Relaxed surfaces of Al3Mg (P3m1)

Miller indices refer to the conventional cell with roughly a = 5.4 Å, c = 8.7 Å. A slab's termination, or an adsorbate's site, needn't be the most stable one. Unless it was free, the lattice is the bulk crystal's, which may come from another functional.

A (10-10) slab (27 Al and 9 Mg atoms), relaxed in r2SCAN with the first 12 atoms held:
36
Lattice="5.3786 0 0 0 8.5974 0 0 0 26.818" pbc="T T F"
Al 0 6.484 11.818
Mg 2.689 4.863 11.857
Mg 2.689 8.076 11.857
Al 1.378 2.133 12.614
Al 4.001 2.133 12.614
Al 0 0.015 13.409
Al 0 4.304 13.409
Al 1.378 6.484 14.205
Al 4.001 6.484 14.205
Al 2.689 0.578 14.962
Al 0 2.133 15
Mg 2.689 3.704 14.962
Al 2.689 6.454 7.106
Mg 0 4.9 7.404
Mg 0 8.098 7.429
Al 1.294 2.183 7.871
Al 4.084 2.183 7.871
Al 2.689 0.053 8.646
Al 2.689 4.304 8.768
Al 1.33 6.502 9.583
Al 4.048 6.502 9.583
Al 2.689 2.102 10.31
Mg 0 3.686 10.327
Al 0 0.632 10.355
Mg 0 8.032 16.432
Mg 0 4.864 16.502
Al 2.689 6.388 16.512
Al 1.328 2.147 17.229
Al 4.051 2.147 17.229
Al 2.689 8.57 18.012
Al 2.689 4.293 18.196
Al 1.294 6.499 18.958
Al 4.084 6.499 18.958
Al 0 0.573 19.172
Mg 0 3.652 19.44
Al 2.689 2.035 19.719

A (10-10) slab (54 Al and 18 Mg atoms), relaxed in r2SCAN with the first 30 atoms held:
72
Lattice="5.3786 0 0 0 17.1947 0 0 0 28.3322" pbc="T T F"
Al 0 0.578 11.818
Mg 0 3.704 11.818
Al 0 9.175 11.818
Mg 0 12.301 11.818
Al 2.689 2.133 11.856
Al 2.689 10.73 11.856
Al 0 6.484 13.332
Al 0 15.081 13.332
Mg 2.689 4.863 13.371
Mg 2.689 8.076 13.371
Mg 2.689 13.46 13.371
Mg 2.689 16.673 13.371
Al 1.378 2.133 14.128
Al 4.001 2.133 14.128
Al 1.378 10.73 14.128
Al 4.001 10.73 14.128
Al 0 0.015 14.923
Al 0 4.304 14.923
Al 0 8.612 14.923
Al 0 12.902 14.923
Al 1.378 6.484 15.719
Al 4.001 6.484 15.719
Al 1.378 15.081 15.719
Al 4.001 15.081 15.719
Al 2.689 0.578 16.476
Al 0 2.133 16.514
Mg 2.689 3.704 16.476
Al 2.689 9.175 16.476
Al 0 10.73 16.514
Mg 2.689 12.301 16.476
Al 0 2.093 7.165
Mg 2.689 3.626 7.36
Al 2.689 0.68 7.618
Al 2.689 6.384 8.54
Al 2.689 15.189 8.526
Mg 0 4.828 8.742
Mg 0 16.695 8.793
Mg 0 8.083 8.902
Mg 0 13.503 8.862
Al 1.289 10.766 9.4
Al 4.09 10.766 9.4
Al 1.293 2.151 9.537
Al 4.085 2.151 9.537
Al 2.689 8.636 10.143
Al 2.689 12.893 10.2
Al 2.689 4.317 10.334
Al 2.689 0.008 10.358
Al 1.325 6.503 11.05
Al 4.054 6.503 11.05
Al 1.321 15.044 11.05
Al 4.058 15.044 11.05
Mg 0 8.023 17.936
Al 2.689 6.402 17.994
Mg 0 13.436 17.973
Al 2.689 14.965 17.99
Mg 0 16.651 18.05
Mg 0 4.812 18.107
Al 1.33 10.707 18.737
Al 4.049 10.707 18.737
Al 1.327 2.123 18.825
Al 4.052 2.123 18.825
Al 2.689 17.147 19.472
Al 2.689 4.274 19.569
Al 2.689 8.548 19.567
Al 2.689 12.858 19.693
Al 1.294 6.462 20.433
Al 4.084 6.462 20.433
Al 1.299 15.03 20.402
Al 4.08 15.03 20.402
Al 0 9.161 20.702
Mg 0 12.208 20.958
Al 2.689 10.629 21.241

A (0001) slab (36 Al and 12 Mg atoms), relaxed in r2SCAN with the first 24 atoms held:
48
Lattice="5.3786 0 0 0 9.316 0 0 0 29.9437" pbc="T T F"
Mg 0 3.105 11.532
Mg 2.689 7.763 11.532
Al 0 0 12.068
Al 2.689 4.658 12.068
Al 2.689 1.553 12.631
Al 0 6.211 12.631
Al 0 1.591 14.186
Al 1.312 3.863 14.186
Al 4.067 3.863 14.186
Al 2.689 6.249 14.186
Al 1.378 8.521 14.186
Al 4.001 8.521 14.186
Mg 2.689 1.553 15.757
Mg 0 6.211 15.757
Al 0 0 16.358
Al 2.689 4.658 16.358
Mg 0 3.105 16.917
Mg 2.689 7.763 16.917
Al 1.378 0.796 18.537
Al 4.001 0.796 18.537
Al 2.689 3.067 18.537
Al 1.311 5.454 18.537
Al 4.067 5.454 18.537
Al 0 7.725 18.537
Mg 2.688 1.541 7.394
Mg 5.377 6.199 7.399
Al 2.689 4.638 7.63
Al 5.374 9.3 7.628
Mg 0 3.094 8.365
Mg 2.688 7.756 8.363
Al 1.359 0.778 9.924
Al 4.015 0.779 9.926
Al 2.688 3.075 9.933
Al 1.326 5.433 9.924
Al 4.05 5.433 9.924
Al 5.378 7.732 9.931
Mg 0.051 3.023 20.096
Mg 2.78 7.829 20.08
Al 0.173 9.158 20.818
Al 2.82 1.785 20.882
Al 2.506 4.875 20.88
Al 5.196 5.891 21.003
Al 1.519 7.09 22.641
Al 4.098 3.792 22.704
Al 1.367 3.156 22.831
Al 4.131 7.81 22.797
Al 4.612 1.177 22.945
Al 1.904 0.407 22.976

A (11-20) slab (36 Al and 12 Mg atoms), relaxed in r2SCAN:
48
Lattice="8.5974 0 0 0 9.316 0 0 0 25.1439" pbc="T T F"
Al 6.445 5.624 7.271
Al 2.074 8.785 7.451
Al 6.47 3.103 8.506
Al 2.138 6.269 8.496
Al 4.296 4.69 8.569
Al 8.577 4.728 8.562
Mg 4.801 7.75 8.612
Mg 3.774 1.492 8.664
Mg 8.103 7.709 8.652
Al 0.648 1.305 8.951
Al 6.529 0.716 9.591
Al 2.102 3.719 9.673
Al 6.455 5.387 10.038
Al 2.139 8.389 10.074
Mg 4.871 3.115 11.23
Mg 8.06 3.108 11.214
Al 4.326 0.002 11.255
Al 2.17 1.593 11.298
Al 0.566 6.236 11.323
Mg 3.744 6.201 11.257
Al 6.473 7.732 11.254
Al 0 9.295 11.327
Al 2.154 3.968 12.355
Al 6.463 0.871 12.495
Al 6.463 5.529 12.649
Al 2.154 8.626 12.789
Al 0.566 1.578 13.821
Al 0 4.637 13.817
Al 2.17 6.251 13.845
Mg 3.744 1.543 13.887
Al 6.473 3.074 13.89
Al 4.326 4.66 13.889
Mg 4.871 7.773 13.914
Mg 8.06 7.766 13.93
Al 6.455 0.729 15.106
Al 2.139 3.731 15.07
Al 2.102 8.377 15.471
Al 6.529 5.374 15.553
Al 0.648 5.963 16.193
Mg 4.801 3.092 16.531
Mg 8.103 3.051 16.492
Mg 3.774 6.15 16.48
Al 4.296 0.032 16.575
Al 8.577 0.07 16.582
Al 2.138 1.611 16.647
Al 6.47 7.761 16.638
Al 2.074 4.127 17.693
Al 6.445 0.966 17.873

A (01-11) slab (27 Al and 9 Mg atoms), relaxed in r2SCAN with the first 12 atoms held:
36
Lattice="5.3786 0 0 -2.6893 9.7781 0 0 0 25.9304" pbc="T T F"
Al 0 3.467 11.256
Al 1.311 0.739 11.872
Al 4.067 0.739 11.872
Al 0 8.222 12.211
Al -1.378 5.934 12.546
Al 1.378 5.934 12.546
Mg 2.689 3.24 13.144
Al 0 1.821 13.869
Mg 2.689 8.434 13.862
Al 0 4.451 14.254
Al 0 7.071 14.644
Mg 2.689 0.415 14.675
Al 2.675 1.355 7.688
Al -1.353 8.494 7.703
Al 1.345 8.487 7.706
Al 2.689 6.114 8.118
Al 1.303 3.726 8.322
Al 4.055 3.718 8.301
Mg -0.006 1.09 9.075
Mg -0.003 6.265 9.621
Al -0.005 9.391 9.819
Al 2.688 2.322 10.242
Al 2.692 4.918 10.488
Mg 2.688 7.989 10.577
Al 2.679 5.664 15.259
Al 1.395 2.93 16
Al 3.989 2.924 16.001
Al 0.003 0.55 16.219
Al -1.314 8.022 16.674
Al 1.314 8.025 16.672
Mg 0.002 5.333 17.163
Mg 2.693 0.669 17.895
Al 2.693 6.319 18.166
Al 2.692 3.665 18.291
Mg 0.003 2.327 18.588
Al 2.682 9.104 18.732

A (11-22) slab (45 Al and 15 Mg atoms), relaxed in r2SCAN with the first 18 atoms held:
60
Lattice="9.316 0 0 0 10.1412 0 0 0 25.7472" pbc="T T F"
Mg 6.211 1.27 10.888
Al 7.763 6.352 10.895
Al 1.591 2.644 11.747
Al 3.067 7.67 11.72
Mg 6.211 3.994 12.592
Mg 7.763 9.002 12.553
Al 0.795 6.975 12.832
Al 3.862 1.948 12.859
Al 8.52 1.913 12.916
Al 0 4.448 12.876
Al 5.453 6.94 12.888
Al 4.658 9.511 12.872
Al 3.105 4.926 13.175
Mg 1.553 9.985 13.168
Al 6.249 1.218 14.027
Al 7.725 6.244 14
Mg 3.105 7.576 14.833
Mg 1.553 2.567 14.872
Al 3.104 0.181 7.296
Mg 7.763 1.655 8.166
Mg 6.261 6.705 8.242
Al 0.766 9.75 8.162
Al 4.595 2.12 8.312
Al 8.699 4.596 8.259
Al 3.736 4.931 8.315
Al 0.143 7.105 8.344
Al 5.402 9.623 8.255
Mg 1.604 2.605 8.647
Al 3.121 7.753 8.892
Al 6.246 3.986 9.253
Al 7.748 9.006 9.296
Mg 3.118 0.29 10.342
Mg 1.543 5.364 10.373
Al 9.303 0.761 10.581
Al 3.881 3.328 10.616
Al 8.472 3.363 10.593
Al 0.789 8.356 10.597
Al 5.502 8.392 10.593
Al 4.747 5.805 10.652
Al 3.82 0.465 15.15
Al 8.535 0.528 15.143
Al 4.577 3.093 15.064
Al 0.897 5.525 15.135
Al 5.384 5.569 15.115
Al 0.027 8.122 15.161
Al 7.825 3.546 15.336
Mg 6.179 8.573 15.413
Al 1.573 10.066 16.502
Al 3.005 4.765 16.631
Mg 7.679 6.284 17.04
Mg 6.214 1.147 17.067
Al 3.303 2.102 17.332
Al 9.141 1.795 17.413
Al 5.592 3.993 17.388
Al 0.447 4.307 17.444
Al 4.666 6.685 17.443
Al 3.918 9.38 17.518
Mg 1.548 7.228 17.555
Al 8.503 9.275 17.557
Al 6.199 8.546 18.486

A (10-11) slab (27 Al and 9 Mg atoms), relaxed in r2SCAN with the first 12 atoms held:
36
Lattice="5.3786 0 0 2.6893 9.7781 0 0 0 25.9177" pbc="T T F"
Al 2.689 4.24 11.305
Al 2.689 7.328 11.256
Al 2.689 1.566 11.666
Al 5.379 8.677 12.03
Mg 5.379 5.621 12.097
Mg 5.379 0.298 12.745
Al 1.311 3.103 13.403
Al 4.067 3.103 13.403
Al 2.689 5.353 13.718
Al 4.067 7.594 14.027
Al 6.69 7.594 14.027
Mg 2.689 0.578 14.662
Al 5.376 6.358 7.203
Al 5.37 3.469 7.597
Al 5.375 9.229 7.609
Al 5.376 0.795 7.7
Mg 2.687 7.598 8.117
Mg 2.686 2.396 8.646
Al 4.005 5.109 9.204
Al 6.748 5.109 9.204
Al 5.379 7.405 9.735
Al 3.985 9.769 9.963
Al 6.769 9.768 9.964
Mg 5.378 2.73 10.58
Al 5.371 5.05 15.331
Al 5.381 2.023 15.418
Al 2.695 9.167 15.711
Al 2.696 6.47 16.077
Mg 2.689 3.426 16.275
Mg 5.378 7.878 16.785
Al 1.376 0.858 17.582
Al 4.001 0.864 17.573
Al 5.377 3.234 17.751
Al 4.042 5.516 18.131
Al 6.718 5.509 18.121
Mg 2.695 8.155 18.474

A (10-12) slab (36 Al and 12 Mg atoms), relaxed in r2SCAN with the first 18 atoms held:
48
Lattice="5.3786 0 0 0 12.6769 0 0 0 26.5064" pbc="T T F"
Al 1.378 3.812 10.987
Al 4.001 3.812 10.987
Mg 0 1.016 11.362
Al 2.689 9.531 11.488
Al 0 5.841 12.011
Al 2.689 12.173 12.005
Al 2.689 2.143 12.527
Mg 0 10.625 12.616
Al 1.378 7.862 13.028
Al 4.001 7.862 13.028
Al 2.689 5.081 13.478
Mg 0 3.195 13.723
Al 1.311 0.389 14.146
Al 4.067 0.389 14.146
Mg 2.689 10.27 14.521
Al 0 6.108 14.647
Al 2.689 2.418 15.17
Al 0 8.75 15.164
Mg 0 9.926 7.626
Al 2.689 11.745 7.571
Al 1.347 7.219 7.82
Al 4.032 7.219 7.82
Al 0 0.228 8.113
Mg 2.689 4.471 8.37
Al 0 2.822 8.792
Al 2.689 9.287 8.78
Al 0 5.511 9.314
Mg 2.689 1.385 9.471
Al 1.298 11.318 9.926
Al 4.081 11.318 9.926
Al 0 8.497 10.401
Mg 2.689 6.62 10.6
Al 0 11.351 15.621
Mg 2.689 7.19 15.752
Al 1.316 4.447 16.2
Al 4.063 4.447 16.2
Al 0 1.615 16.565
Mg 2.689 12.417 16.909
Al 1.36 9.628 17.372
Al 4.019 9.628 17.372
Mg 0 6.863 17.674
Al 2.689 2.673 17.811
Al 0 11.798 18.208
Al 2.689 5.274 18.416
Al 2.689 7.826 18.742
Mg 0 3.69 18.77
Al 1.345 1.06 19.403
Al 4.033 1.06 19.403

A (10-13) slab (45 Al and 15 Mg atoms), relaxed in r2SCAN with the first 18 atoms held:
60
Lattice="5.3786 0 0 2.6893 16.407 0 0 0 26.3275" pbc="T T F"
Al 2.689 0.785 11.639
Al 5.379 4.513 11.845
Al 2.689 8.235 12.042
Mg 5.379 12.343 12.72
Al 4.001 15.159 12.89
Al 6.757 15.159 12.89
Mg 5.379 1.587 13.015
Al 2.689 3.485 13.138
Al 2.689 10.728 13.058
Al 1.378 6.3 13.232
Al 4.001 6.3 13.232
Mg 5.379 9.091 13.36
Al 2.689 13.225 14.08
Al 2.689 0.546 14.286
Al 5.379 4.268 14.482
Mg 2.689 8.376 15.161
Al 4.067 11.192 15.331
Al 6.69 11.192 15.331
Al 2.686 16.188 7.278
Mg 2.688 3.882 8.013
Al 1.349 6.7 8.044
Al 4.026 6.698 8.042
Al 5.379 2.256 8.084
Mg 5.38 9.37 8.299
Al 4.02 14.186 8.323
Al 6.734 14.181 8.32
Mg 2.687 0.548 8.522
Al 2.681 11.414 8.563
Al 5.379 4.741 9.156
Al 2.688 8.602 9.29
Al 5.377 12.122 9.305
Mg 2.688 16.273 10.302
Al 1.362 2.702 10.431
Al 4.017 2.702 10.434
Mg 2.688 5.536 10.624
Al 5.378 14.605 10.637
Al 5.375 7.423 10.768
Al 4.071 10.316 10.818
Al 6.683 10.314 10.819
Mg 2.689 13.086 10.975
Mg 5.377 14.053 15.43
Al 5.377 6.752 15.519
Al 2.691 16.002 15.49
Al 1.327 2.335 15.7
Al 4.057 2.331 15.697
Mg 2.69 5.145 15.782
Al 5.378 9.214 16.412
Al 2.691 12.867 16.857
Al 2.691 0.242 16.984
Mg 5.38 4.495 17.597
Al 5.367 11.991 17.741
Al 1.351 7.346 17.909
Al 4.029 7.346 17.91
Mg 2.691 10.05 17.907
Al 2.695 2.746 18.025
Mg 5.379 1.078 18.07
Al 4.034 14.69 18.177
Al 6.709 14.677 18.183
Al 2.69 5.243 18.784
Al 5.379 9.463 19.067

A (20-21) slab (45 Al and 15 Mg atoms), relaxed in r2SCAN with the first 23 atoms held:
60
Lattice="5.3786 0 0 2.6893 17.8145 0 0 0 25.1661" pbc="T T F"
Mg 2.689 2.664 10.816
Al 4.067 17.645 10.833
Al 6.69 17.645 10.833
Al 2.689 8.723 10.888
Al 2.689 15.393 11.047
Al 5.379 4.238 11.202
Mg 5.379 10.249 11.262
Al 4.067 13.13 11.258
Al 6.69 13.13 11.258
Mg 2.689 5.765 11.656
Al 5.379 1.719 12.168
Al 5.379 15.53 12.693
Al 1.378 8.129 13.081
Al 4.001 8.129 13.081
Mg 2.689 10.962 13.064
Al 2.689 17.021 13.136
Al 5.379 5.877 13.295
Mg 2.689 0.733 13.51
Al 1.378 3.614 13.506
Al 4.001 3.614 13.506
Al 5.379 12.536 13.45
Mg 2.689 14.063 13.904
Al 5.379 10.017 14.416
Mg 5.385 6.936 7.821
Al 2.694 2.621 7.872
Al 2.689 0.105 8.443
Al 4.07 9.377 8.571
Al 6.696 9.374 8.575
Al 2.692 16.686 8.62
Mg 5.381 12.152 8.741
Al 2.691 13.82 8.84
Al 1.346 4.638 8.926
Al 4.045 4.642 8.924
Al 2.696 7.006 8.862
Mg 5.383 1.894 9.033
Mg 5.376 15.203 9.489
Al 2.694 11.245 9.898
Al 5.371 7.232 10.749
Al 2.68 5.935 14.858
Mg 5.377 1.467 15.257
Al 4.015 16.457 15.295
Al 6.747 16.462 15.294
Al 5.376 7.5 15.354
Al 5.382 14.165 15.516
Al 2.689 2.923 15.675
Mg 2.686 8.973 15.664
Al 3.994 11.915 15.845
Al 6.766 11.907 15.836
Mg 5.373 4.568 16.194
Al 2.691 0.474 16.782
Al 2.693 14.425 16.845
Mg 5.376 9.738 17.438
Al 4.025 6.994 17.546
Al 2.683 4.691 17.647
Al 1.342 6.996 17.553
Al 5.392 15.714 17.659
Mg 2.693 17.337 17.797
Al 2.688 10.851 17.931
Al 1.297 2.401 18.005
Al 4.064 2.408 18.026

A (01-13) slab (45 Al and 15 Mg atoms), relaxed in r2SCAN with the first 18 atoms held:
60
Lattice="5.3786 0 0 -2.6893 16.407 0 0 0 26.2819" pbc="T T F"
Al 2.689 1.504 11.55
Al 2.689 14.157 11.799
Al 0 10.407 12.042
Mg 2.689 6.339 12.655
Al 1.311 3.537 12.801
Al 4.067 3.537 12.801
Mg 0 0.688 12.951
Al 0 7.942 13.012
Mg 0 15.165 13.124
Al -1.312 12.342 13.232
Al 1.312 12.342 13.232
Al 2.689 9.56 13.346
Al 0 5.472 13.991
Al 2.689 1.718 14.24
Al 2.689 14.374 14.482
Mg 0 10.306 15.096
Al 1.378 7.505 15.242
Al 4.001 7.505 15.242
Al 4.924 2.003 7.696
Al -2.11 16.086 7.813
Al -1.267 11.886 7.866
Al 1.417 11.883 7.915
Mg 0.28 14.638 7.881
Al 3.745 4.299 8.105
Mg 2.688 9.194 8.192
Al 1.032 4.279 8.327
Mg -0.106 7.096 8.349
Al 2.387 1.846 8.777
Al 2.817 13.807 9.13
Al 2.569 6.436 9.197
Al 0.006 10.053 9.291
Al 1.576 16.149 10.129
Al -1.099 15.859 10.329
Mg -0.052 2.548 10.435
Al 2.662 4.124 10.585
Mg 0.068 13.063 10.552
Mg 2.71 11.137 10.697
Al 3.991 8.239 10.759
Al 1.367 8.281 10.765
Al 0.045 5.632 11.03
Mg 2.686 4.671 15.385
Mg 0.005 2.774 15.494
Al 2.693 11.905 15.493
Al -0.001 13.507 15.534
Al -1.324 16.293 15.732
Al 1.377 16.327 15.708
Al 2.687 9.449 16.357
Al -0.007 5.723 16.762
Al 2.696 2.049 16.896
Mg 2.677 14.228 17.483
Mg -0.01 8.639 17.836
Al 1.328 11.325 17.832
Al 0.015 1.138 17.908
Mg 2.681 6.657 17.902
Al -1.351 11.33 17.85
Al 1.314 3.877 18.195
Al 4.031 3.898 18.208
Al -0.016 13.562 18.221
Al 0.075 16.162 18.154
Al 2.679 9.324 19.044

A (11-21) slab (36 Al and 12 Mg atoms), relaxed in r2SCAN with the first 19 atoms held:
48
Lattice="9.316 0 0 4.658 9.0082 0 0 0 24.6503" pbc="T T F"
Al 9.316 2.502 10.391
Mg 6.211 3.036 10.558
Al 5.453 0.038 10.995
Al 10.907 4.582 11.042
Al 0.795 0.018 11.058
Mg 6.211 6.102 11.517
Al 9.316 6.614 11.677
Al 12.421 7.151 11.845
Al 3.862 4.191 12.293
Al 7.725 8.635 12.31
Al 8.52 4.171 12.357
Mg 7.763 1.126 12.779
Al 4.658 1.699 12.958
Mg 1.553 2.233 13.125
Al 6.249 3.779 13.608
Al 5.453 8.243 13.561
Al 10.111 8.224 13.624
Mg 10.869 5.299 14.084
Al 4.658 5.811 14.244
Al 3.753 5.555 7.218
Mg 7.744 2.694 7.869
Al 4.596 3.081 7.93
Mg 10.941 3.744 8.144
Al 5.238 0.575 8.412
Al 0.916 0.877 8.397
Al 6.239 5.194 8.377
Mg 10.976 6.843 8.999
Al 4.794 7.372 8.983
Al 8.607 5.073 9.481
Al 7.72 0.362 9.63
Al 7.804 7.9 9.556
Al 3.96 4.926 9.848
Mg 3.123 1.905 10.295
Al 7.817 6.38 14.267
Al 8.621 3.396 14.793
Al 12.371 7.909 14.87
Al 3.975 3.305 15.164
Mg 3.095 0.393 15.289
Al 9.367 0.903 15.571
Mg 6.301 1.468 15.622
Al 1.624 3.025 16.228
Al 10.105 7.625 16.22
Al 5.226 7.374 16.399
Mg 6.328 4.587 16.46
Al 3.053 5.643 16.535
Al 9.369 5.113 16.766
Al 7.694 7.095 17.065
Al 8.454 2.682 17.414

A (01-12) slab (36 Al and 12 Mg atoms), relaxed in r2SCAN with the first 19 atoms held:
48
Lattice="5.3786 0 0 0 12.6769 0 0 0 26.5182" pbc="T T F"
Al 1.378 11.828 10.922
Al 4.001 11.828 10.922
Mg 0 1.928 11.318
Al 2.689 6.039 11.499
Al 2.689 3.433 11.977
Al 0 9.765 11.984
Al 2.689 0.82 12.462
Al 0 4.956 12.616
Al 1.378 7.708 13.04
Al 4.001 7.708 13.04
Mg 2.689 10.499 13.478
Mg 0 12.426 13.679
Al 1.311 2.574 14.081
Al 4.067 2.574 14.081
Mg 2.689 5.352 14.477
Al 0 9.462 14.658
Al 2.689 0.512 15.143
Al 0 6.856 15.136
Al 0 4.243 15.621
Mg 2.689 3.67 7.381
Mg 0 5.614 7.546
Al 1.349 8.393 7.741
Al 4.03 8.393 7.741
Al 0 2.65 8.123
Mg 2.689 11.231 8.323
Al 0 0.119 8.748
Al 2.689 6.308 8.766
Al 0 10.131 9.228
Al 2.689 1.617 9.638
Al 1.303 4.247 9.895
Al 4.076 4.247 9.895
Mg 0 7.08 10.344
Mg 2.689 9 10.54
Al 2.689 8.378 15.509
Al 1.337 11.118 16.282
Al 4.042 11.118 16.282
Mg 0 1.321 16.555
Mg 2.689 3.257 16.923
Al 1.357 5.989 17.368
Al 4.021 5.989 17.368
Mg 0 8.777 17.579
Al 2.689 0.355 17.758
Al 2.689 8.093 18.203
Al 0 3.837 18.271
Al 2.689 10.615 18.725
Al 0 11.977 18.677
Al 1.332 1.828 19.464
Al 4.046 1.828 19.464
